Relaxed structures: P4/nmm LaOCl(001) on Pm-3m CsAu(110)

3 cells of LaOCl(001) on 2 of CsAu(110), with [100] along [001]; the film is strained by +2.7% and −3.2% in the plane and +0.5% along its normal. The learned potential PET-MAD placed the film on the substrate, for up to three pairs of terminations. DFT then relaxed up to 6 Å on each side of the interface, with the rest of the substrate held and the rest of the film rigid, and the same atoms of each slab alone.

The interface (16 Au, 18 Cl, 16 Cs, 18 La and 18 O atoms), relaxed in r2SCAN+rVV10:
86
Lattice="4.2097 0 0 0 11.907 0 0 0 57.6" pbc="T T F"
Cs 0.002 2.978 7.261
Cs 0.002 8.931 7.261
Au 2.102 0.001 7.443
Au 2.102 5.955 7.443
Au 2.101 2.978 10.219
Au 2.101 8.932 10.219
Cs 4.209 0.001 10.315
Cs 4.209 5.955 10.315
Au 2.105 0 13.237
Cs 0 2.977 13.237
Au 2.105 5.954 13.237
Cs 0 8.93 13.237
Cs 0 0 16.213
Au 2.105 2.977 16.213
Cs 0 5.954 16.213
Au 2.105 8.93 16.213
Au 2.105 0 19.19
Cs 0 2.977 19.19
Au 2.105 5.954 19.19
Cs 0 8.93 19.19
Cs 0 0 22.167
Au 2.105 2.977 22.167
Cs 0 5.954 22.167
Au 2.105 8.93 22.167
Au 2.101 5.907 25.006
Cs 4.205 2.924 25.221
Cs 4.205 8.91 25.188
Au 2.101 11.871 25.188
Cs 4.203 5.924 27.88
Au 2.094 8.828 28.235
Cs 4.202 11.855 28.169
Au 2.092 3.017 28.337
Cl 4.175 1.744 31.184
Cl 4.173 5.833 31.164
Cl 4.177 9.891 31.177
La 2.069 3.813 32.487
La 2.069 7.83 32.506
La 2.069 11.771 32.607
O 4.174 3.832 33.702
O 2.069 5.818 33.718
O 4.174 7.81 33.715
O 2.069 1.871 33.781
O 2.069 9.772 33.79
O 4.174 11.773 33.815
La 4.174 5.817 34.929
La 4.174 1.872 34.994
La 4.174 9.772 35.004
Cl 2.069 3.836 36.308
Cl 2.069 7.805 36.308
Cl 2.069 11.774 36.308
Cl 4.174 1.851 38.115
Cl 4.174 5.82 38.115
Cl 4.174 9.789 38.115
La 2.069 3.835 39.454
La 2.069 7.804 39.454
La 2.069 11.773 39.454
O 2.069 1.85 40.688
O 4.174 3.835 40.662
O 2.069 5.819 40.688
O 4.174 7.804 40.662
O 2.069 9.788 40.688
O 4.174 11.773 40.662
La 4.174 1.851 41.897
La 4.174 5.819 41.897
La 4.174 9.788 41.897
Cl 2.069 3.836 43.235
Cl 2.069 7.805 43.235
Cl 2.069 11.774 43.235
Cl 4.174 1.851 45.043
Cl 4.174 5.82 45.043
Cl 4.174 9.789 45.043
La 2.072 3.837 46.396
La 2.072 7.806 46.396
La 2.072 11.775 46.396
O 2.075 1.851 47.627
O 4.18 3.836 47.6
O 2.075 5.82 47.627
O 4.18 7.805 47.6
O 2.075 9.789 47.627
O 4.18 11.774 47.6
La 4.177 1.851 48.834
La 4.177 5.821 48.834
La 4.177 9.79 48.834
Cl 2.069 3.841 50.25
Cl 2.069 7.81 50.25
Cl 2.069 11.779 50.25

The strained slab of P4/nmm LaOCl(001) alone (18 Cl, 18 La and 18 O atoms), relaxed in r2SCAN+rVV10:
54
Lattice="4.2097 0 0 0 11.907 0 0 0 33.6" pbc="T T F"
Cl 4.166 1.844 7.249
Cl 4.165 5.812 7.249
Cl 4.165 9.781 7.249
La 2.062 3.826 8.651
La 2.061 7.795 8.651
La 2.06 11.764 8.652
O 2.062 1.842 9.883
O 4.167 3.826 9.863
O 2.062 5.811 9.883
O 4.167 7.795 9.863
O 2.062 9.78 9.883
O 4.168 11.764 9.863
La 4.166 1.842 11.094
La 4.166 5.811 11.094
La 4.167 9.78 11.094
Cl 2.06 3.826 12.433
Cl 2.06 7.795 12.433
Cl 2.06 11.764 12.433
Cl 4.164 1.841 14.24
Cl 4.164 5.811 14.24
Cl 4.164 9.78 14.24
La 2.059 3.825 15.578
La 2.059 7.794 15.578
La 2.059 11.763 15.578
O 2.059 1.841 16.813
O 4.164 3.825 16.787
O 2.059 5.81 16.813
O 4.164 7.794 16.787
O 2.059 9.779 16.813
O 4.164 11.763 16.787
La 4.164 1.841 18.022
La 4.164 5.81 18.022
La 4.164 9.779 18.022
Cl 2.06 3.826 19.36
Cl 2.06 7.795 19.36
Cl 2.06 11.764 19.36
Cl 4.164 1.841 21.168
Cl 4.164 5.811 21.168
Cl 4.164 9.78 21.168
La 2.063 3.827 22.521
La 2.063 7.796 22.521
La 2.063 11.765 22.521
O 4.171 3.826 23.725
O 4.171 7.795 23.725
O 4.171 11.764 23.725
O 2.065 1.842 23.752
O 2.065 5.811 23.752
O 2.065 9.78 23.752
La 4.168 1.842 24.959
La 4.168 5.811 24.959
La 4.168 9.78 24.959
Cl 2.06 3.832 26.375
Cl 2.06 7.801 26.375
Cl 2.06 11.77 26.375
